Relaxed crystal structures

Sr4TiNb3O12 (Im-3m), relaxed in r2SCAN:
{"group": "Im-3m", "cell": {"a": 8.014}, "sites": [["Ti", "2a", 0, 0, 0], ["Nb", "6b", 0, 0.5, 0.5], ["Sr", "8c", 0.25, 0.25, 0.25], ["O", "12e", 0.2485, 0, 0], ["O", "12d", 0.25, 0, 0.5]]}

Sr4TiTa3O12 (Im-3m), relaxed in r2SCAN:
{"group": "Im-3m", "cell": {"a": 8.011}, "sites": [["Ti", "2a", 0, 0, 0], ["Ta", "6b", 0, 0.5, 0.5], ["Sr", "8c", 0.25, 0.25, 0.25], ["O", "12e", 0.2506, 0, 0], ["O", "12d", 0.25, 0, 0.5]]}

Sr4TiTa3O12 (Im-3m), relaxed in r2SCANh:
{"group": "Im-3m", "cell": {"a": 7.992}, "sites": [["Ti", "2a", 0, 0, 0], ["Ta", "6b", 0, 0.5, 0.5], ["Sr", "8c", 0.25, 0.25, 0.25], ["O", "12e", 0.2504, 0, 0], ["O", "12d", 0.25, 0, 0.5]]}

Sr4TiNb2WO12 (I4/mmm), relaxed in r2SCAN:
{"group": "I4/mmm", "cell": {"a": 7.974, "c": 8.012}, "sites": [["Ti", "2a", 0, 0, 0], ["W", "2b", 0, 0, 0.5], ["Nb", "4c", 0, 0.5, 0], ["Sr", "8f", 0.25, 0.25, 0.25], ["O", "4e", 0, 0, 0.2488], ["O", "8i", 0.2483, 0, 0], ["O", "8j", 0.2512, 0.5, 0], ["O", "4d", 0, 0.5, 0.25]]}

Sr3LaTiNb3O12 (R-3m), relaxed in r2SCAN:
{"group": "R-3m", "cell": {"a": 11.358, "c": 6.944}, "sites": [["Ti", "3a", 0, 0, 0], ["La", "3b", 0, 0, 0.5], ["Nb", "9e", 0.5, 0, 0], ["Sr", "9d", 0.5, 0, 0.5], ["O", "18g", 0.2483, 0, 0.5], ["O", "18h", 0.0816, 0.1632, 0.1686]]}

Sr4TiTa3O12 (P4/mmm), relaxed in r2SCAN:
{"group": "P4/mmm", "cell": {"a": 4.005, "c": 16.047}, "sites": [["Ti", "1a", 0, 0, 0], ["Ta", "2g", 0, 0, 0.2472], ["Ta", "1b", 0, 0, 0.5], ["Sr", "2h", 0.5, 0.5, 0.1121], ["Sr", "2h", 0.5, 0.5, 0.3718], ["O", "2f", 0, 0.5, 0], ["O", "2e", 0, 0.5, 0.5], ["O", "4i", 0, 0.5, 0.2508], ["O", "2g", 0, 0, 0.1248], ["O", "2g", 0, 0, 0.3742]]}

Sr4TiMo3O12 (P4/mmm), relaxed in r2SCAN:
{"group": "P4/mmm", "cell": {"a": 3.97, "c": 15.823}, "sites": [["Ti", "1a", 0, 0, 0], ["Mo", "2g", 0, 0, 0.2494], ["Mo", "1b", 0, 0, 0.5], ["Sr", "2h", 0.5, 0.5, 0.1191], ["Sr", "2h", 0.5, 0.5, 0.3738], ["O", "2f", 0, 0.5, 0], ["O", "2e", 0, 0.5, 0.5], ["O", "4i", 0, 0.5, 0.2504], ["O", "2g", 0, 0, 0.1225], ["O", "2g", 0, 0, 0.3769]]}

Sr4TiNb3O12 (P4/mmm), relaxed in r2SCAN:
{"group": "P4/mmm", "cell": {"a": 4.008, "c": 16.037}, "sites": [["Ti", "1a", 0, 0, 0], ["Nb", "2g", 0, 0, 0.247], ["Nb", "1b", 0, 0, 0.5], ["Sr", "2h", 0.5, 0.5, 0.1142], ["Sr", "2h", 0.5, 0.5, 0.3721], ["O", "2f", 0, 0.5, 0], ["O", "2e", 0, 0.5, 0.5], ["O", "4i", 0, 0.5, 0.2494], ["O", "2g", 0, 0, 0.123], ["O", "2g", 0, 0, 0.3738]]}

TiRe5O18 (P-3m1), relaxed in r2SCAN:
{"group": "P-3m1", "cell": {"a": 5.305, "c": 13.023}, "sites": [["Ti", "1a", 0, 0, 0], ["Re", "2d", "1/3", "2/3", 0.1617], ["Re", "2d", "2/3", "1/3", 0.3326], ["Re", "1b", 0, 0, 0.5], ["O", "6i", 0.1692, 0.8308, 0.0872], ["O", "6i", 0.5005, 0.4995, 0.2526], ["O", "6i", 0.8334, 0.1666, 0.4174]]}

Ba4TiTa3O12 (P4/mmm), relaxed in r2SCAN:
{"group": "P4/mmm", "cell": {"a": 4.071, "c": 16.328}, "sites": [["Ti", "1a", 0, 0, 0], ["Ta", "2g", 0, 0, 0.2476], ["Ta", "1b", 0, 0, 0.5], ["Ba", "2h", 0.5, 0.5, 0.1163], ["Ba", "2h", 0.5, 0.5, 0.3735], ["O", "2f", 0, 0.5, 0], ["O", "2e", 0, 0.5, 0.5], ["O", "4i", 0, 0.5, 0.2505], ["O", "2g", 0, 0, 0.1269], ["O", "2g", 0, 0, 0.3742]]}

Sr4TiTa3O12 (P4/mmm), relaxed in r2SCAN:
{"group": "P4/mmm", "cell": {"a": 8.022, "c": 4.006}, "sites": [["Ti", "1a", 0, 0, 0], ["Ta", "2f", 0, 0.5, 0], ["Ta", "1c", 0.5, 0.5, 0], ["Sr", "4k", 0.2396, 0.2396, 0.5], ["O", "1b", 0, 0, 0.5], ["O", "1d", 0.5, 0.5, 0.5], ["O", "2e", 0, 0.5, 0.5], ["O", "4l", 0.252, 0, 0], ["O", "4n", 0.2505, 0.5, 0]]}

Sr4TiTa3O12 (P4/mcc), relaxed in r2SCAN:
{"group": "P4/mcc", "cell": {"a": 7.999, "c": 8.038}, "sites": [["Ti", "2b", 0, 0, 0], ["Ta", "4e", 0, 0.5, 0], ["Ta", "2d", 0.5, 0.5, 0], ["Sr", "8j", 0.2394, 0.2394, 0.25], ["O", "2a", 0, 0, 0.25], ["O", "2c", 0.5, 0.5, 0.25], ["O", "4f", 0, 0.5, 0.25], ["O", "8m", 0.2531, 0.0231, 0], ["O", "8m", 0.2507, 0.4736, 0]]}

Sr4TiTa3O12 (Cmmm), relaxed in r2SCAN:
{"group": "Cmmm", "cell": {"a": 16.031, "b": 8.01, "c": 4.006}, "sites": [["Ti", "2a", 0, 0, 0], ["Ta", "2b", 0.5, 0, 0], ["Ta", "4g", 0.2497, 0, 0], ["Sr", "8q", 0.1195, 0.2387, 0.5], ["O", "2d", 0, 0, 0.5], ["O", "2c", 0.5, 0, 0.5], ["O", "4h", 0.2491, 0, 0.5], ["O", "4g", 0.1251, 0, 0], ["O", "4g", 0.3748, 0, 0], ["O", "4i", 0, 0.2505, 0], ["O", "4e", 0.25, 0.25, 0]]}
